Relaxed crystal structures

HgCd3Se4 (I-42m), relaxed in r2SCAN+rVV10:
{"group": "I-42m", "cell": {"a": 6.111, "c": 12.228}, "sites": [["Hg", "2a", 0, 0, 0], ["Cd", "2b", 0, 0, 0.5], ["Cd", "4d", 0, 0.5, 0.25], ["Se", "8i", 0.2517, 0.2517, 0.1258]]}

HgCd3Se4 (Pmn21), relaxed in r2SCAN+rVV10:
{"group": "Pmn2_1", "cell": {"a": 8.641, "b": 7.488, "c": 7.062}, "sites": [["Hg", "2a", 0, 0.1662, 0], ["Cd", "2a", 0, 0.8335, 0.4991], ["Cd", "4b", 0.2499, 0.3331, 0.4996], ["Se", "2a", 0, 0.1664, 0.3777], ["Se", "2a", 0, 0.8313, 0.8737], ["Se", "4b", 0.2485, 0.6655, 0.374]]}
